Relaxed structures from a DFT study of an adlayer of chd on Ru(10-11)

They can include metastable forms and reference structures, such as a clean host or a free molecule. Learned potentials proposed many of the starting structures, and made any amorphous part.

A slab (C24H32Ru96), relaxed in rev-vdW-DF2 with the first 48 atoms held:
152
Lattice="12.7002 0 0 -2.2867 12.4927 0 0 0 25" pbc="T T F"
Ru -0.196 1.928 6
Ru 6.154 1.928 6
Ru 1.54 4.01 6
Ru 7.89 4.01 6
Ru 3.275 6.092 6
Ru 9.625 6.092 6
Ru -1.339 8.174 6
Ru 5.011 8.174 6
Ru 0.396 10.256 6
Ru 6.746 10.256 6
Ru 2.132 12.338 6
Ru 8.482 12.338 6
Ru 2.401 1.528 6.343
Ru 8.751 1.528 6.343
Ru 4.136 3.61 6.343
Ru 10.486 3.61 6.343
Ru -0.478 5.692 6.343
Ru 5.872 5.692 6.343
Ru 1.257 7.774 6.343
Ru 7.607 7.774 6.343
Ru 2.993 9.856 6.343
Ru 9.343 9.856 6.343
Ru -1.622 11.938 6.343
Ru 4.728 11.938 6.343
Ru 4.419 1.61 8.058
Ru 10.769 1.61 8.058
Ru -0.196 3.692 8.058
Ru 6.154 3.692 8.058
Ru 1.54 5.774 8.058
Ru 7.89 5.774 8.058
Ru 3.275 7.856 8.058
Ru 9.625 7.856 8.058
Ru -1.339 9.939 8.058
Ru 5.011 9.939 8.058
Ru 0.396 12.021 8.058
Ru 6.746 12.021 8.058
Ru 0.665 1.21 8.401
Ru 7.015 1.21 8.401
Ru 2.401 3.292 8.401
Ru 8.751 3.292 8.401
Ru 4.136 5.374 8.401
Ru 10.486 5.374 8.401
Ru -0.478 7.456 8.401
Ru 5.872 7.456 8.401
Ru 1.257 9.539 8.401
Ru 7.607 9.539 8.401
Ru 2.993 11.621 8.401
Ru 9.343 11.621 8.401
Ru 2.662 1.292 10.129
Ru 9.012 1.292 10.128
Ru 4.412 3.378 10.149
Ru 10.762 3.378 10.149
Ru 1.516 7.55 10.133
Ru 7.866 7.55 10.133
Ru 3.274 9.637 10.141
Ru 9.624 9.637 10.141
Ru -0.214 5.47 10.158
Ru 6.136 5.47 10.158
Ru -1.342 11.707 10.16
Ru 5.008 11.707 10.16
Ru 5.278 0.895 10.495
Ru 11.628 0.895 10.495
Ru 0.661 2.987 10.489
Ru 7.011 2.987 10.489
Ru 2.4 5.076 10.48
Ru 8.75 5.076 10.48
Ru 4.123 7.14 10.492
Ru 10.473 7.14 10.492
Ru -0.496 9.212 10.492
Ru 5.854 9.212 10.492
Ru 1.254 11.303 10.47
Ru 7.605 11.303 10.47
Ru 2.707 3.033 12.122
Ru 9.058 3.033 12.122
Ru 1.557 9.291 12.121
Ru 7.907 9.291 12.121
Ru 1.001 0.95 12.153
Ru 7.351 0.95 12.153
Ru 4.434 5.068 12.238
Ru 10.784 5.068 12.238
Ru 3.309 11.364 12.161
Ru 9.659 11.364 12.161
Ru -0.149 7.186 12.251
Ru 6.201 7.186 12.251
Ru 5.311 2.618 12.411
Ru 11.661 2.617 12.411
Ru 0.7 4.681 12.44
Ru 7.05 4.681 12.44
Ru 2.405 6.838 12.413
Ru 8.755 6.838 12.413
Ru 4.116 8.913 12.426
Ru 10.466 8.913 12.426
Ru 3.611 0.6 12.508
Ru 9.961 0.6 12.508
Ru -0.446 10.939 12.551
Ru 5.904 10.939 12.552
C 3.9 6.269 14.037
C 10.25 6.269 14.037
C 4.925 7.327 14.107
C 11.275 7.327 14.106
C 1.903 11.874 14.208
C 8.253 11.874 14.208
H 0.951 0.745 14.334
H 7.302 0.747 14.333
H 0.999 4.989 14.322
H 7.348 4.988 14.322
H 2.853 6.61 14.339
H 9.203 6.61 14.34
C 0.851 10.852 14.35
C 7.2 10.853 14.35
H 2.96 11.496 14.27
H 9.309 11.496 14.27
C 4.251 4.912 14.409
C 10.602 4.912 14.409
C -0.052 6.979 14.41
C 6.298 6.978 14.41
H 4.569 8.33 14.464
H 10.919 8.33 14.463
C 3.92 0.736 14.638
C 10.27 0.736 14.638
H 1.192 9.835 14.598
H 7.541 9.835 14.598
H 3.397 4.268 14.655
H 9.748 4.268 14.655
C -0.494 11.239 14.694
C 5.856 11.24 14.694
H 0.556 7.792 14.819
H 6.906 7.792 14.819
H 4.801 1.342 14.89
H 11.152 1.343 14.89
C 0.28 5.606 14.977
C 6.63 5.606 14.977
C 1.487 0.168 15.144
C 7.837 0.169 15.143
H -1.113 10.463 15.157
H 5.236 10.465 15.158
C 11.774 4.745 15.35
H -0.62 3.687 15.414
H 5.73 3.687 15.415
C 5.424 4.745 15.35
C 2.729 0.97 15.542
C 9.079 0.971 15.542
H 2.48 2.045 15.573
H 8.83 2.046 15.572
H 0.938 5.731 15.858
H 7.288 5.73 15.858
H 0.763 0.147 15.978
H 7.113 0.149 15.978
H 5.08 5.037 16.364
H 11.431 5.036 16.364
H 3.023 0.681 16.573
H 9.373 0.682 16.573

A slab (C24H32Ru96), relaxed in rev-vdW-DF2 with the first 48 atoms held:
152
Lattice="12.7002 0 0 -2.2867 12.4927 0 0 0 25" pbc="T T F"
Ru -0.196 1.928 6
Ru 6.154 1.928 6
Ru 1.54 4.01 6
Ru 7.89 4.01 6
Ru 3.275 6.092 6
Ru 9.625 6.092 6
Ru -1.339 8.174 6
Ru 5.011 8.174 6
Ru 0.396 10.256 6
Ru 6.746 10.256 6
Ru 2.132 12.338 6
Ru 8.482 12.338 6
Ru 2.401 1.528 6.343
Ru 8.751 1.528 6.343
Ru 4.136 3.61 6.343
Ru 10.486 3.61 6.343
Ru -0.478 5.692 6.343
Ru 5.872 5.692 6.343
Ru 1.257 7.774 6.343
Ru 7.607 7.774 6.343
Ru 2.993 9.856 6.343
Ru 9.343 9.856 6.343
Ru -1.622 11.938 6.343
Ru 4.728 11.938 6.343
Ru 4.419 1.61 8.058
Ru 10.769 1.61 8.058
Ru -0.196 3.692 8.058
Ru 6.154 3.692 8.058
Ru 1.54 5.774 8.058
Ru 7.89 5.774 8.058
Ru 3.275 7.856 8.058
Ru 9.625 7.856 8.058
Ru -1.339 9.939 8.058
Ru 5.011 9.939 8.058
Ru 0.396 12.021 8.058
Ru 6.746 12.021 8.058
Ru 0.665 1.21 8.401
Ru 7.015 1.21 8.401
Ru 2.401 3.292 8.401
Ru 8.751 3.292 8.401
Ru 4.136 5.374 8.401
Ru 10.486 5.374 8.401
Ru -0.478 7.456 8.401
Ru 5.872 7.456 8.401
Ru 1.257 9.539 8.401
Ru 7.607 9.539 8.401
Ru 2.993 11.621 8.401
Ru 9.343 11.621 8.401
Ru 2.674 1.303 10.147
Ru 9.021 1.298 10.147
Ru 4.41 3.386 10.146
Ru -0.209 5.462 10.145
Ru 1.528 7.545 10.147
Ru 7.881 7.549 10.147
Ru 9.617 9.633 10.145
Ru 4.997 11.708 10.146
Ru 10.765 3.382 10.155
Ru 6.147 5.458 10.157
Ru 3.272 9.628 10.156
Ru -1.347 11.704 10.156
Ru 5.281 0.907 10.498
Ru 11.62 0.894 10.484
Ru 0.649 2.982 10.462
Ru 7.005 2.988 10.462
Ru 2.387 5.052 10.498
Ru 8.747 5.066 10.483
Ru 4.126 7.14 10.484
Ru 10.488 7.153 10.498
Ru -0.489 9.234 10.462
Ru 5.856 9.228 10.462
Ru 1.254 11.312 10.484
Ru 7.593 11.298 10.498
Ru 0.963 0.946 12.137
Ru 9.062 3.047 12.134
Ru 4.454 5.103 12.15
Ru 10.809 5.109 12.149
Ru 6.17 7.193 12.136
Ru 1.569 9.292 12.136
Ru 9.661 11.349 12.149
Ru 3.316 11.355 12.149
Ru 7.322 0.962 12.163
Ru 2.698 3.035 12.162
Ru -0.172 7.208 12.163
Ru 7.906 9.281 12.162
Ru 3.551 0.559 12.402
Ru 9.909 0.571 12.402
Ru 2.416 6.816 12.403
Ru 8.758 6.805 12.403
Ru 5.266 2.592 12.526
Ru 11.639 2.584 12.522
Ru 7.086 4.74 12.526
Ru 0.722 4.761 12.529
Ru 4.147 8.831 12.524
Ru 10.474 8.84 12.528
Ru -0.406 10.986 12.524
Ru 5.931 11.008 12.528
C 6.674 2.23 14.128
C 1.333 3.431 14.124
C -0.811 8.474 14.124
C 6.545 9.681 14.123
H 7.228 1.239 14.182
C 0.313 2.37 14.234
H 2.41 3.074 14.178
C 7.524 3.431 14.25
H -0.262 7.48 14.179
C 5.521 8.624 14.239
H 7.621 9.318 14.177
C 0.045 9.671 14.239
H 0.692 1.342 14.418
H 8.601 3.254 14.447
H 5.894 7.596 14.429
H 1.124 9.488 14.427
H 10.794 4.679 14.477
H 4.826 5.165 14.452
H 3.317 10.951 14.47
H 10.064 11.426 14.473
C 5.326 2.257 14.661
C 11.672 2.687 14.671
C 1.05 4.746 14.666
C 6.951 4.688 14.674
C 10.544 8.51 14.664
C 4.18 8.951 14.673
C -0.516 10.931 14.673
C 6.27 10.998 14.664
H 4.898 1.281 14.926
H 1.927 5.349 14.936
H 10.112 7.536 14.93
H 7.152 11.597 14.93
H 11.1 1.857 15.101
H 7.65 5.409 15.113
H 3.603 8.127 15.108
H 0.193 11.646 15.107
C 11.354 4.068 15.232
C 5.527 4.739 15.219
C 3.871 10.337 15.229
C -1.934 10.989 15.231
C 4.99 3.367 15.637
C -0.101 4.857 15.646
C 10.221 9.619 15.644
C 5.122 11.117 15.644
H 3.902 3.426 15.801
H -0.368 5.914 15.815
H 9.133 9.686 15.811
H 4.861 12.176 15.813
H 10.666 3.971 16.091
H 5.479 5.44 16.07
H 3.179 10.247 16.086
H -1.967 11.683 16.089
H 5.437 3.095 16.616
H 0.257 4.469 16.622
H 10.668 9.339 16.62
H 5.476 10.726 16.62

A slab (C24H32Ru96), relaxed in rev-vdW-DF2 with the first 48 atoms held:
152
Lattice="12.7002 0 0 -2.2867 12.4927 0 0 0 25" pbc="T T F"
Ru -0.196 1.928 6
Ru 6.154 1.928 6
Ru 1.54 4.01 6
Ru 7.89 4.01 6
Ru 3.275 6.092 6
Ru 9.625 6.092 6
Ru -1.339 8.174 6
Ru 5.011 8.174 6
Ru 0.396 10.256 6
Ru 6.746 10.256 6
Ru 2.132 12.338 6
Ru 8.482 12.338 6
Ru 2.401 1.528 6.343
Ru 8.751 1.528 6.343
Ru 4.136 3.61 6.343
Ru 10.486 3.61 6.343
Ru -0.478 5.692 6.343
Ru 5.872 5.692 6.343
Ru 1.257 7.774 6.343
Ru 7.607 7.774 6.343
Ru 2.993 9.856 6.343
Ru 9.343 9.856 6.343
Ru -1.622 11.938 6.343
Ru 4.728 11.938 6.343
Ru 4.419 1.61 8.058
Ru 10.769 1.61 8.058
Ru -0.196 3.692 8.058
Ru 6.154 3.692 8.058
Ru 1.54 5.774 8.058
Ru 7.89 5.774 8.058
Ru 3.275 7.856 8.058
Ru 9.625 7.856 8.058
Ru -1.339 9.939 8.058
Ru 5.011 9.939 8.058
Ru 0.396 12.021 8.058
Ru 6.746 12.021 8.058
Ru 0.665 1.21 8.401
Ru 7.015 1.21 8.401
Ru 2.401 3.292 8.401
Ru 8.751 3.292 8.401
Ru 4.136 5.374 8.401
Ru 10.486 5.374 8.401
Ru -0.478 7.456 8.401
Ru 5.872 7.456 8.401
Ru 1.257 9.539 8.401
Ru 7.607 9.539 8.401
Ru 2.993 11.621 8.401
Ru 9.343 11.621 8.401
Ru 2.661 1.281 10.123
Ru 9.027 1.295 10.147
Ru 4.414 3.404 10.122
Ru 10.752 3.395 10.12
Ru -0.207 5.47 10.127
Ru 1.517 7.527 10.124
Ru 7.884 7.541 10.147
Ru 3.27 9.65 10.122
Ru 9.608 9.642 10.12
Ru -1.351 11.716 10.127
Ru 6.127 5.473 10.151
Ru 4.984 11.72 10.151
Ru 5.277 0.906 10.483
Ru 11.63 0.882 10.494
Ru 0.644 2.993 10.531
Ru 7.01 2.968 10.488
Ru 2.399 5.06 10.495
Ru 8.75 5.053 10.486
Ru 10.487 7.128 10.494
Ru 4.133 7.152 10.483
Ru -0.499 9.239 10.53
Ru 5.867 9.214 10.488
Ru 1.255 11.307 10.494
Ru 7.607 11.299 10.486
Ru 2.729 3.006 12.128
Ru 9.059 3.026 12.126
Ru 1.585 9.252 12.128
Ru 7.916 9.272 12.126
Ru 0.987 0.979 12.152
Ru 7.356 0.971 12.245
Ru 4.461 5.092 12.243
Ru 10.78 5.119 12.159
Ru -0.156 7.225 12.152
Ru 6.212 7.218 12.244
Ru 3.317 11.338 12.243
Ru 9.636 11.364 12.16
Ru 3.523 0.606 12.411
Ru 9.91 0.552 12.392
Ru 5.275 2.651 12.406
Ru 7.067 4.72 12.426
Ru 8.766 6.799 12.392
Ru 2.379 6.852 12.411
Ru 4.131 8.898 12.405
Ru 5.923 10.966 12.426
Ru 11.628 2.579 12.54
Ru 10.486 8.825 12.541
Ru 0.709 4.756 12.595
Ru -0.435 11.004 12.593
H 2.061 4.024 13.4
H 0.917 10.275 13.398
C 6.051 1.264 14.036
C 4.906 7.511 14.036
C 5.203 0.062 14.104
C 4.061 6.307 14.105
H 5.522 2.23 14.34
H 6.814 4.379 14.317
C 10.78 4.975 14.297
H 4.376 8.475 14.339
H 5.666 10.623 14.316
C 9.634 11.213 14.298
C 7.445 1.167 14.42
C 10.624 3.527 14.397
C 4.662 5.024 14.404
C -0.582 5.519 14.442
C 6.301 7.417 14.419
C 9.49 9.764 14.402
C 3.515 11.27 14.403
C -1.732 11.767 14.441
H 4.152 0.228 14.456
H 3.009 6.471 14.457
H 0.638 0.361 14.573
H 9.604 3.164 14.575
H 9.942 5.593 14.648
H -0.491 6.605 14.576
H 8.473 9.392 14.582
H 8.791 11.824 14.649
H 7.897 2.128 14.688
C 11.736 2.666 14.7
H 6.751 8.379 14.686
C 10.609 8.912 14.702
H 3.974 4.264 14.787
C 0.523 4.69 14.782
H 2.825 10.512 14.786
C -0.619 10.946 14.779
C 6.068 4.953 14.979
C 4.92 11.197 14.979
H 11.475 1.681 15.109
H 1.153 2.662 15.149
H 10.357 7.925 15.112
H 0.027 8.923 15.147
H 1.384 5.2 15.228
H 0.238 11.465 15.222
C 0.266 3.297 15.318
C -0.864 9.552 15.317
C 7.814 0.049 15.369
C 6.674 6.3 15.368
H 7.769 6.208 15.46
H 6.622 12.448 15.463
H 6.068 4.274 15.852
H 4.919 10.516 15.851
H 7.437 0.328 16.375
H 0.125 3.362 16.421
H 6.297 6.579 16.375
H -1.003 9.616 16.42

A slab (C24H32Ru96), relaxed in rev-vdW-DF2 with the first 48 atoms held:
152
Lattice="12.7002 0 0 -2.2867 12.4927 0 0 0 25" pbc="T T F"
Ru -0.196 1.928 6
Ru 6.154 1.928 6
Ru 1.54 4.01 6
Ru 7.89 4.01 6
Ru 3.275 6.092 6
Ru 9.625 6.092 6
Ru -1.339 8.174 6
Ru 5.011 8.174 6
Ru 0.396 10.256 6
Ru 6.746 10.256 6
Ru 2.132 12.338 6
Ru 8.482 12.338 6
Ru 2.401 1.528 6.343
Ru 8.751 1.528 6.343
Ru 4.136 3.61 6.343
Ru 10.486 3.61 6.343
Ru -0.478 5.692 6.343
Ru 5.872 5.692 6.343
Ru 1.257 7.774 6.343
Ru 7.607 7.774 6.343
Ru 2.993 9.856 6.343
Ru 9.343 9.856 6.343
Ru -1.622 11.938 6.343
Ru 4.728 11.938 6.343
Ru 4.419 1.61 8.058
Ru 10.769 1.61 8.058
Ru -0.196 3.692 8.058
Ru 6.154 3.692 8.058
Ru 1.54 5.774 8.058
Ru 7.89 5.774 8.058
Ru 3.275 7.856 8.058
Ru 9.625 7.856 8.058
Ru -1.339 9.939 8.058
Ru 5.011 9.939 8.058
Ru 0.396 12.021 8.058
Ru 6.746 12.021 8.058
Ru 0.665 1.21 8.401
Ru 7.015 1.21 8.401
Ru 2.401 3.292 8.401
Ru 8.751 3.292 8.401
Ru 4.136 5.374 8.401
Ru 10.486 5.374 8.401
Ru -0.478 7.456 8.401
Ru 5.872 7.456 8.401
Ru 1.257 9.539 8.401
Ru 7.607 9.539 8.401
Ru 2.993 11.621 8.401
Ru 9.343 11.621 8.401
Ru 2.67 1.29 10.141
Ru 9.02 1.29 10.141
Ru 4.412 3.395 10.124
Ru 10.762 3.395 10.124
Ru 1.527 7.536 10.141
Ru 7.877 7.536 10.141
Ru 3.269 9.641 10.124
Ru 9.619 9.641 10.124
Ru -0.214 5.471 10.152
Ru 6.136 5.471 10.152
Ru -1.357 11.718 10.152
Ru 4.993 11.718 10.152
Ru 5.277 0.894 10.495
Ru 11.627 0.894 10.495
Ru 0.658 2.966 10.487
Ru 7.008 2.966 10.487
Ru 2.399 5.064 10.495
Ru 8.749 5.064 10.495
Ru 4.133 7.14 10.495
Ru 10.483 7.14 10.495
Ru -0.486 9.212 10.487
Ru 5.864 9.212 10.487
Ru 1.255 11.311 10.495
Ru 7.605 11.311 10.495
Ru 2.708 3.036 12.119
Ru 9.059 3.036 12.119
Ru 1.565 9.282 12.119
Ru 7.915 9.282 12.119
Ru 4.46 5.086 12.242
Ru 10.81 5.086 12.243
Ru 3.317 11.332 12.242
Ru 9.666 11.332 12.242
Ru 1.017 0.963 12.253
Ru 7.367 0.963 12.253
Ru -0.127 7.21 12.253
Ru 6.224 7.209 12.253
Ru 3.56 0.572 12.429
Ru 9.91 0.573 12.429
Ru 5.266 2.647 12.412
Ru 11.616 2.647 12.412
Ru 0.714 4.706 12.436
Ru 7.064 4.706 12.436
Ru 2.416 6.819 12.429
Ru 8.766 6.819 12.429
Ru 4.122 8.893 12.412
Ru 10.472 8.893 12.412
Ru -0.429 10.953 12.436
Ru 5.921 10.953 12.436
C 6.062 1.272 14.031
C 12.413 1.272 14.031
C 4.92 7.518 14.031
C 11.27 7.519 14.031
C 5.199 0.078 14.083
C 11.549 0.079 14.083
C 4.056 6.324 14.083
C 10.406 6.325 14.083
H 5.539 2.242 14.336
H 11.891 2.243 14.336
H 0.42 4.384 14.338
H 6.77 4.383 14.338
H 4.397 8.489 14.336
H 10.747 8.489 14.336
H -0.725 10.63 14.338
H 5.627 10.63 14.338
H 4.141 0.252 14.429
H 10.491 0.254 14.429
C 1.099 1.15 14.438
C 7.448 1.151 14.438
C 4.62 5.027 14.401
C 10.97 5.027 14.402
H 2.999 6.499 14.429
H 9.349 6.499 14.429
C -0.044 7.397 14.438
C 6.306 7.396 14.438
C 3.476 11.273 14.402
C 9.826 11.274 14.401
H 1.592 2.098 14.688
H 7.941 2.099 14.688
H 0.448 8.345 14.688
H 6.799 8.344 14.688
H 3.902 4.292 14.783
H 10.253 4.292 14.783
H 2.76 10.538 14.783
H 9.108 10.539 14.783
C -0.337 4.938 15.002
C 6.013 4.937 15.002
C -1.482 11.183 15.002
C 4.869 11.184 15.002
C 1.402 0.033 15.415
C 7.752 0.034 15.415
C 0.259 6.28 15.415
C 6.609 6.279 15.415
H 1.343 6.171 15.582
H 7.692 6.169 15.583
H 0.198 12.416 15.583
H 6.549 12.418 15.583
H -0.353 4.246 15.865
H 5.997 4.245 15.865
H -1.498 10.492 15.866
H 4.854 10.492 15.866
H 0.967 0.325 16.394
H 7.318 0.326 16.394
H -0.175 6.572 16.394
H 6.174 6.571 16.394

A slab (C30H40Ru96), relaxed in rev-vdW-DF2 with the first 48 atoms held:
166
Lattice="12.7002 0 0 -2.2867 12.4927 0 0 0 25" pbc="T T F"
Ru -0.196 1.928 6
Ru 6.154 1.928 6
Ru 1.54 4.01 6
Ru 7.89 4.01 6
Ru 3.275 6.092 6
Ru 9.625 6.092 6
Ru -1.339 8.174 6
Ru 5.011 8.174 6
Ru 0.396 10.256 6
Ru 6.746 10.256 6
Ru 2.132 12.338 6
Ru 8.482 12.338 6
Ru 2.401 1.528 6.343
Ru 8.751 1.528 6.343
Ru 4.136 3.61 6.343
Ru 10.486 3.61 6.343
Ru -0.478 5.692 6.343
Ru 5.872 5.692 6.343
Ru 1.257 7.774 6.343
Ru 7.607 7.774 6.343
Ru 2.993 9.856 6.343
Ru 9.343 9.856 6.343
Ru -1.622 11.938 6.343
Ru 4.728 11.938 6.343
Ru 4.419 1.61 8.058
Ru 10.769 1.61 8.058
Ru -0.196 3.692 8.058
Ru 6.154 3.692 8.058
Ru 1.54 5.774 8.058
Ru 7.89 5.774 8.058
Ru 3.275 7.856 8.058
Ru 9.625 7.856 8.058
Ru -1.339 9.939 8.058
Ru 5.011 9.939 8.058
Ru 0.396 12.021 8.058
Ru 6.746 12.021 8.058
Ru 0.665 1.21 8.401
Ru 7.015 1.21 8.401
Ru 2.401 3.292 8.401
Ru 8.751 3.292 8.401
Ru 4.136 5.374 8.401
Ru 10.486 5.374 8.401
Ru -0.478 7.456 8.401
Ru 5.872 7.456 8.401
Ru 1.257 9.539 8.401
Ru 7.607 9.539 8.401
Ru 2.993 11.621 8.401
Ru 9.343 11.621 8.401
Ru 2.67 1.323 10.15
Ru 9.015 1.305 10.149
Ru 4.39 3.388 10.145
Ru 10.759 3.391 10.14
Ru -0.219 5.46 10.137
Ru 6.136 5.463 10.133
Ru 7.876 7.54 10.107
Ru 9.617 9.619 10.125
Ru -1.357 11.713 10.14
Ru 4.991 11.714 10.142
Ru 1.531 7.546 10.156
Ru 3.269 9.64 10.165
Ru 5.275 0.899 10.468
Ru 11.611 0.877 10.492
Ru 6.975 2.95 10.505
Ru 0.64 2.992 10.502
Ru 2.374 5.061 10.507
Ru 8.738 5.068 10.491
Ru 10.476 7.13 10.455
Ru 4.124 7.159 10.46
Ru -0.458 9.238 10.479
Ru 5.873 9.233 10.501
Ru 1.26 11.286 10.507
Ru 7.602 11.299 10.485
Ru 0.982 0.948 12.133
Ru 9.06 3.023 12.116
Ru 4.453 5.138 12.117
Ru -0.193 7.208 12.096
Ru 6.163 7.188 12.105
Ru 7.917 9.239 12.121
Ru 7.323 0.948 12.249
Ru 2.635 3.046 12.203
Ru 10.772 5.121 12.165
Ru 1.562 9.31 12.209
Ru 3.367 11.341 12.159
Ru 9.665 11.385 12.192
Ru 3.517 0.537 12.406
Ru 9.909 0.578 12.403
Ru 7.025 4.726 12.417
Ru 10.534 8.843 12.402
Ru -0.447 10.989 12.398
Ru 11.635 2.628 12.521
Ru 5.283 2.699 12.51
Ru 2.428 6.832 12.477
Ru 4.205 8.847 12.523
Ru 6.007 10.924 12.541
Ru 0.646 4.798 12.569
Ru 8.739 6.748 12.566
C 6.01 0.386 13.985
C 9.344 9.744 14.043
C 4.86 1.283 14.087
C 0.429 1.872 14.125
H 10.047 4.879 14.133
H -0.266 5.27 14.139
H 3.505 11.776 14.107
C 1.71 2.605 14.205
H 7.757 4.547 14.187
H 0.516 0.775 14.27
H 3.866 0.764 14.339
C 8.052 5.651 14.332
H 9.986 8.816 14.274
C 7.921 9.547 14.256
C 9.944 11.038 14.34
H 9.955 0.357 14.428
C 7.314 0.781 14.427
C 1.628 4.05 14.383
C 9.5 5.845 14.358
C 1.957 7.636 14.447
C 1.381 8.998 14.363
C 3.392 7.535 14.479
H 0.288 8.971 14.508
C 7.048 10.7 14.505
C 11.905 2.479 14.628
H 8.178 2.741 14.646
H 7.58 8.578 14.628
H -1.674 10.955 14.573
C 5.077 2.603 14.66
H 2.554 4.541 14.7
H 3.865 6.577 14.732
C 4.167 8.758 14.66
H 5.626 12.433 14.748
H 2.48 2.072 14.775
C 0.371 4.658 14.943
H 1.37 6.853 14.924
H 5.216 8.565 14.927
H 11.134 1.795 14.986
H 4.183 3.139 14.991
H 1.826 11.031 14.957
H 6.16 10.403 15.081
C 7.729 11.941 15.101
C 7.533 2.053 15.225
H 10.993 7.164 15.232
H 6.15 6.088 15.328
C 2.013 10.011 15.325
C 7.228 6.276 15.373
C -0.593 3.651 15.541
C 9.19 11.737 15.458
C 6.23 2.751 15.633
C 10.131 6.553 15.557
C 3.511 9.764 15.598
H 4.076 10.709 15.615
H 0.612 5.464 15.652
H 11.941 0.192 15.759
H 6.417 3.814 15.849
H 11.142 4.111 15.786
H 7.174 12.279 15.995
H 8.112 1.807 16.134
H 10.555 5.768 16.205
H 9.288 8.468 16.214
H 1.468 9.942 16.288
H 9.244 11.075 16.349
C 7.742 7.031 16.363
H -0.163 3.296 16.504
C 9.191 7.393 16.451
H 5.887 2.308 16.592
H 3.618 9.348 16.619
H 7.072 7.46 17.115
H 9.53 7.311 17.499

A slab (C30H40Ru96), relaxed in rev-vdW-DF2 with the first 48 atoms held:
166
Lattice="12.7002 0 0 -2.2867 12.4927 0 0 0 25" pbc="T T F"
Ru -0.196 1.928 6
Ru 6.154 1.928 6
Ru 1.54 4.01 6
Ru 7.89 4.01 6
Ru 3.275 6.092 6
Ru 9.625 6.092 6
Ru -1.339 8.174 6
Ru 5.011 8.174 6
Ru 0.396 10.256 6
Ru 6.746 10.256 6
Ru 2.132 12.338 6
Ru 8.482 12.338 6
Ru 2.401 1.528 6.343
Ru 8.751 1.528 6.343
Ru 4.136 3.61 6.343
Ru 10.486 3.61 6.343
Ru -0.478 5.692 6.343
Ru 5.872 5.692 6.343
Ru 1.257 7.774 6.343
Ru 7.607 7.774 6.343
Ru 2.993 9.856 6.343
Ru 9.343 9.856 6.343
Ru -1.622 11.938 6.343
Ru 4.728 11.938 6.343
Ru 4.419 1.61 8.058
Ru 10.769 1.61 8.058
Ru -0.196 3.692 8.058
Ru 6.154 3.692 8.058
Ru 1.54 5.774 8.058
Ru 7.89 5.774 8.058
Ru 3.275 7.856 8.058
Ru 9.625 7.856 8.058
Ru -1.339 9.939 8.058
Ru 5.011 9.939 8.058
Ru 0.396 12.021 8.058
Ru 6.746 12.021 8.058
Ru 0.665 1.21 8.401
Ru 7.015 1.21 8.401
Ru 2.401 3.292 8.401
Ru 8.751 3.292 8.401
Ru 4.136 5.374 8.401
Ru 10.486 5.374 8.401
Ru -0.478 7.456 8.401
Ru 5.872 7.456 8.401
Ru 1.257 9.539 8.401
Ru 7.607 9.539 8.401
Ru 2.993 11.621 8.401
Ru 9.343 11.621 8.401
Ru 2.678 1.291 10.138
Ru 9.03 1.298 10.148
Ru 4.405 3.36 10.128
Ru 6.14 5.475 10.132
Ru 1.509 7.548 10.121
Ru 9.615 9.634 10.139
Ru 4.991 11.719 10.137
Ru 10.759 3.364 10.168
Ru -0.186 5.463 10.159
Ru 7.861 7.549 10.15
Ru 3.258 9.64 10.152
Ru -1.346 11.709 10.169
Ru 5.271 0.893 10.469
Ru 11.615 0.883 10.489
Ru 0.656 2.97 10.473
Ru 7.008 2.983 10.495
Ru 2.423 5.071 10.47
Ru 8.731 5.071 10.478
Ru 10.454 7.149 10.478
Ru 4.134 7.151 10.502
Ru -0.487 9.209 10.481
Ru 5.854 9.213 10.515
Ru 1.22 11.315 10.486
Ru 7.58 11.307 10.463
Ru 0.982 0.94 12.15
Ru 7.346 0.943 12.149
Ru 2.717 3.017 12.13
Ru 9.06 3.032 12.147
Ru 4.408 5.118 12.134
Ru 10.764 5.136 12.143
Ru -0.121 7.179 12.146
Ru 1.547 9.274 12.121
Ru 3.271 11.366 12.13
Ru 9.653 11.377 12.132
Ru 7.915 9.281 12.155
Ru 6.178 7.242 12.257
Ru 7.037 4.725 12.409
Ru 4.098 8.909 12.414
Ru 10.487 8.89 12.389
Ru 3.541 0.555 12.538
Ru 9.961 0.586 12.532
Ru 5.35 2.651 12.53
Ru 11.702 2.653 12.491
Ru 0.713 4.66 12.468
Ru 2.466 6.807 12.54
Ru 8.794 6.837 12.454
Ru 5.857 10.959 12.512
Ru -0.487 10.858 12.625
H 7.059 0.817 14.019
C 5.994 1.259 14.027
C -1.053 5.92 14.029
C 5.697 5.745 14.107
H -0.554 6.922 14.148
C 7.306 10.563 14.088
H 9.366 11.406 14.11
C 8.269 11.677 14.092
C 4.925 0.26 14.192
C 10.195 5.894 14.17
H 7.734 9.521 14.206
H 6.356 4.859 14.329
C 4.275 5.508 14.269
H 9.777 6.941 14.278
H 9.533 3.015 14.369
C -0.274 4.74 14.392
C 6.243 7.047 14.449
H 2.968 11.707 14.395
C 11.672 3.47 14.527
C 3.346 6.617 14.531
H 3.868 8.785 14.459
H 10.32 9.082 14.545
H 3.951 4.517 14.578
C 0.368 10.149 14.606
C 5.993 10.819 14.646
C 10.232 0.445 14.697
C 3.635 0.703 14.688
C 5.867 2.531 14.687
H 2.978 2.778 14.696
H 7.311 7.011 14.714
H 1.245 10.787 14.698
C -0.94 10.72 14.772
H 6.819 3.03 14.903
H 1.562 8.332 14.897
H 5.397 9.939 14.855
H 11.096 1.053 14.965
H -0.42 2.707 15.04
H 0.636 4.883 15.003
C 10.234 3.547 15.067
H 2.455 6.268 15.079
C 3.956 7.883 15.144
H -1.029 11.763 15.099
C 0.628 8.817 15.168
H 0.731 12.432 15.153
H 8.439 1.465 15.321
H 8.6 4.948 15.297
C 9.702 4.961 15.253
C 10.704 9.785 15.341
C 3.487 2.058 15.372
C 5.412 7.698 15.542
C 9.04 0.595 15.626
H 9.816 10.341 15.676
C 5.86 11.845 15.748
C 4.843 2.617 15.799
H 5.861 8.63 15.908
H 4.805 12.142 15.878
H 10.156 2.995 16.019
H 3.359 8.205 16.015
C -0.173 8.265 16.101
H 2.824 1.947 16.248
H 4.748 3.645 16.182
H 10.059 5.363 16.224
H 5.435 7 16.407
C -1.47 8.908 16.481
H 9.421 0.854 16.631
H 5.223 2.009 16.647
H 0.122 7.335 16.597
H 10.475 8.144 16.738
H 6.123 11.311 16.684
H -1.339 9.519 17.397
